Relaxed structures: Au(001) on Zr-ended CaZrO3(010) (orthorhombic perovskite structure)

The metal film is strained to fit the substrate, and the learned potential PET-MAD placed it. DFT then relaxed the substrate's upper half and the film's two nearest planes, with the rest of the film rigid.

The strained film alone (60 Au atoms), relaxed in r2SCAN+rVV10:
60
Lattice="0 11.5106 0 -11.1295 -5.7553 0 0 0 33.8783" pbc="T T F"
Au -10.7 -4.422 22.149
Au -8.554 -1.003 22.128
Au -9.298 1.688 22.133
Au -6.341 2.449 22.146
Au -0.389 4.001 22.142
Au -10.03 4.379 22.134
Au -7.05 5.142 22.148
Au -4.079 5.9 22.15
Au -1.143 6.674 22.146
Au -4.891 8.575 22.139
Au -1.863 9.358 22.15
Au -7.822 -3.699 22.153
Au -5.625 -0.242 22.168
Au -2.56 0.542 22.154
Au -3.322 3.218 22.172
Au -6.7 -1.965 24.143
Au -3.732 -1.192 24.12
Au -10.396 -0.035 24.132
Au -7.456 0.73 24.145
Au -4.467 1.487 24.128
Au -1.478 2.258 24.139
Au -8.186 3.415 24.135
Au -5.206 4.17 24.136
Au -8.924 6.096 24.145
Au -5.946 6.86 24.142
Au -2.993 7.641 24.135
Au -0.009 8.401 24.139
Au -0.741 11.085 24.133
Au -9.654 -2.712 24.157
Au -2.233 4.952 24.156
Au -10.773 -4.451 26.154
Au -7.806 -3.684 26.154
Au -8.547 -0.998 26.154
Au -5.58 -0.23 26.154
Au -2.612 0.537 26.154
Au -9.289 1.688 26.154
Au -6.322 2.455 26.154
Au -3.354 3.223 26.154
Au -0.386 3.99 26.154
Au -10.031 4.374 26.154
Au -7.064 5.141 26.154
Au -4.096 5.909 26.154
Au -1.128 6.676 26.154
Au -4.838 8.594 26.154
Au -1.87 9.362 26.154
Au -9.66 -2.724 28.204
Au -6.692 -1.957 28.204
Au -3.725 -1.19 28.204
Au -10.402 -0.039 28.204
Au -7.435 0.729 28.204
Au -4.467 1.496 28.204
Au -1.499 2.264 28.204
Au -8.176 3.415 28.204
Au -5.209 4.182 28.204
Au -2.241 4.949 28.204
Au -8.918 6.1 28.204
Au -5.95 6.868 28.204
Au -2.983 7.635 28.204
Au -0.015 8.403 28.204
Au -0.757 11.088 28.204

The substrate's slab alone (32 Ca, 96 O and 32 Zr atoms), relaxed in r2SCAN+rVV10:
160
Lattice="0 11.5106 0 -11.1295 -5.7553 0 0 0 33.8783" pbc="T T F"
O -7.806 -3.173 5.5
O -6.106 -0.296 5.5
O -7.806 2.582 5.5
O -2.242 2.582 5.5
O -6.106 5.46 5.5
O -0.542 5.46 5.5
O -2.242 8.337 5.5
O -0.542 11.215 5.5
Ca -5.7 -2.521 5.663
Ca -8.213 0.357 5.663
Ca -2.648 0.357 5.663
Ca -5.7 3.235 5.663
Ca -0.135 3.235 5.663
Ca -8.213 6.112 5.663
Ca -2.648 6.112 5.663
Ca -0.135 8.99 5.663
O -10.09 -3.982 7.01
O -9.388 -1.105 7.01
O -3.823 -1.105 7.01
O -10.09 1.773 7.01
O -4.525 1.773 7.01
O -9.388 4.65 7.01
O -3.823 4.651 7.01
O -4.525 7.528 7.01
Zr -11.111 -5.738 7.43
Zr -8.366 -2.861 7.43
Zr -11.111 0.017 7.43
Zr -5.546 0.017 7.43
Zr -8.366 2.894 7.43
Zr -2.801 2.894 7.43
Zr -5.546 5.772 7.43
Zr -2.801 8.65 7.43
O -6.604 -1.801 7.863
O -7.308 1.076 7.862
O -1.744 1.076 7.862
O -6.604 3.954 7.863
O -1.04 3.954 7.863
O -7.308 6.832 7.862
O -1.744 6.832 7.862
O -1.04 9.709 7.863
O -8.947 -2.634 9.471
Ca -8.279 -0.304 9.477
Ca -2.714 -0.304 9.477
O -10.53 0.243 9.471
O -4.966 0.243 9.471
Ca -5.633 2.574 9.476
Ca -0.068 2.574 9.476
O -8.947 3.121 9.471
O -3.382 3.121 9.471
Ca -8.279 5.451 9.477
Ca -2.714 5.451 9.477
O -10.53 5.999 9.471
O -4.966 5.999 9.471
Ca -5.633 8.329 9.476
Ca -0.068 8.329 9.476
O -3.382 8.876 9.471
O -6.661 -1.727 11
O -7.251 1.15 11
O -1.686 1.15 11
O -6.661 4.028 11
O -1.097 4.028 11
O -7.251 6.906 11
O -1.686 6.906 11
O -1.097 9.783 11
Zr -8.351 -2.88 11.458
Zr -11.126 -0.002 11.459
Zr -5.561 -0.002 11.459
Zr -8.351 2.876 11.458
Zr -2.786 2.876 11.458
Zr -11.126 5.753 11.459
Zr -5.561 5.753 11.459
Zr -2.786 8.631 11.458
O -10.034 -4.026 11.929
O -9.443 -1.149 11.929
O -3.878 -1.149 11.929
O -10.034 1.729 11.929
O -4.469 1.729 11.929
O -9.443 4.607 11.929
O -3.878 4.607 11.929
O -4.469 7.484 11.929
O -7.742 -3.12 13.466
Ca -11.053 -2.578 13.466
Ca -5.488 -2.578 13.466
O -6.17 -0.242 13.466
O -0.605 -0.242 13.466
Ca -8.423 0.3 13.466
Ca -2.859 0.3 13.466
O -7.742 2.635 13.466
O -2.177 2.635 13.466
Ca -11.053 3.178 13.466
Ca -5.488 3.178 13.466
O -6.17 5.513 13.466
O -0.605 5.513 13.466
Ca -8.423 6.055 13.466
Ca -2.859 6.055 13.466
O -2.177 8.391 13.466
O -10.001 -4.059 14.967
O -9.476 -1.182 14.967
O -3.911 -1.182 14.967
O -10.001 1.696 14.967
O -4.437 1.696 14.967
O -9.476 4.574 14.967
O -3.911 4.574 14.967
O -4.437 7.452 14.967
Zr -8.345 -2.863 15.444
Zr -5.567 0.015 15.444
Zr -0.002 0.015 15.444
Zr -8.345 2.892 15.444
Zr -2.78 2.892 15.444
Zr -5.567 5.77 15.444
Zr -0.002 5.77 15.444
Zr -2.78 8.648 15.444
O -6.682 -1.706 15.948
O -7.23 1.172 15.947
O -1.665 1.172 15.947
O -6.682 4.049 15.948
O -1.117 4.049 15.948
O -7.23 6.927 15.947
O -1.665 6.927 15.947
O -1.117 9.805 15.948
O -8.982 -2.656 17.46
O -10.495 0.221 17.46
O -4.93 0.221 17.46
O -8.982 3.099 17.46
O -3.417 3.099 17.46
O -10.495 5.977 17.46
O -4.93 5.977 17.46
O -3.417 8.854 17.46
Ca -8.19 -0.254 17.583
Ca -2.625 -0.254 17.583
Ca -5.721 2.624 17.583
Ca -0.157 2.624 17.583
Ca -8.19 5.502 17.583
Ca -2.625 5.502 17.583
Ca -5.721 8.379 17.583
Ca -0.157 8.379 17.583
O -6.766 -1.574 19.013
O -7.146 1.303 19.013
O -1.581 1.303 19.013
O -6.766 4.181 19.013
O -1.201 4.181 19.013
O -7.146 7.059 19.013
O -1.581 7.059 19.013
O -1.201 9.936 19.013
Zr -8.476 -2.89 19.369
Zr -11.001 -0.012 19.369
Zr -5.436 -0.012 19.369
Zr -8.476 2.866 19.369
Zr -2.911 2.866 19.369
Zr -11.001 5.743 19.369
Zr -5.436 5.743 19.369
Zr -2.911 8.621 19.369
O -10.056 -3.999 19.832
O -9.42 -1.121 19.832
O -3.855 -1.121 19.832
O -10.056 1.756 19.832
O -4.492 1.756 19.832
O -9.42 4.634 19.832
O -3.855 4.634 19.832
O -4.492 7.511 19.832

The strained film alone (60 Au atoms), relaxed in r2SCAN+rVV10:
60
Lattice="0 11.5106 0 -11.1295 -5.7553 0 0 0 33.8783" pbc="T T F"
Au -10.852 -4.504 22.117
Au -7.884 -3.737 22.117
Au -8.626 -1.051 22.117
Au -5.658 -0.284 22.117
Au -2.69 0.483 22.117
Au -9.368 1.634 22.117
Au -6.4 2.402 22.117
Au -3.432 3.169 22.117
Au -0.465 3.937 22.117
Au -10.11 4.32 22.117
Au -7.142 5.088 22.117
Au -4.174 5.855 22.117
Au -1.206 6.622 22.117
Au -4.916 8.541 22.117
Au -1.948 9.308 22.117
Au -9.739 -2.777 24.112
Au -6.771 -2.009 24.112
Au -3.803 -1.242 24.112
Au -10.481 -0.091 24.112
Au -7.513 0.676 24.112
Au -4.545 1.444 24.112
Au -1.577 2.211 24.112
Au -8.255 3.362 24.112
Au -5.287 4.13 24.112
Au -2.319 4.897 24.112
Au -8.997 6.048 24.112
Au -6.029 6.815 24.112
Au -3.061 7.583 24.112
Au -0.093 8.35 24.112
Au -0.835 11.036 24.112
Au -10.849 -4.499 26.123
Au -7.881 -3.732 26.123
Au -8.623 -1.046 26.123
Au -5.655 -0.279 26.123
Au -2.687 0.489 26.123
Au -9.365 1.64 26.123
Au -6.397 2.407 26.123
Au -3.429 3.174 26.123
Au -0.461 3.942 26.123
Au -10.107 4.325 26.123
Au -7.139 5.093 26.123
Au -4.171 5.86 26.123
Au -1.203 6.627 26.123
Au -4.913 8.546 26.123
Au -1.945 9.313 26.123
Au -9.736 -2.773 28.173
Au -6.768 -2.005 28.173
Au -3.8 -1.238 28.173
Au -10.478 -0.087 28.173
Au -7.51 0.68 28.173
Au -4.542 1.448 28.173
Au -1.574 2.215 28.173
Au -8.252 3.366 28.173
Au -5.284 4.134 28.173
Au -2.316 4.901 28.173
Au -8.994 6.052 28.173
Au -6.026 6.819 28.173
Au -3.058 7.587 28.173
Au -0.091 8.354 28.173
Au -0.832 11.04 28.173
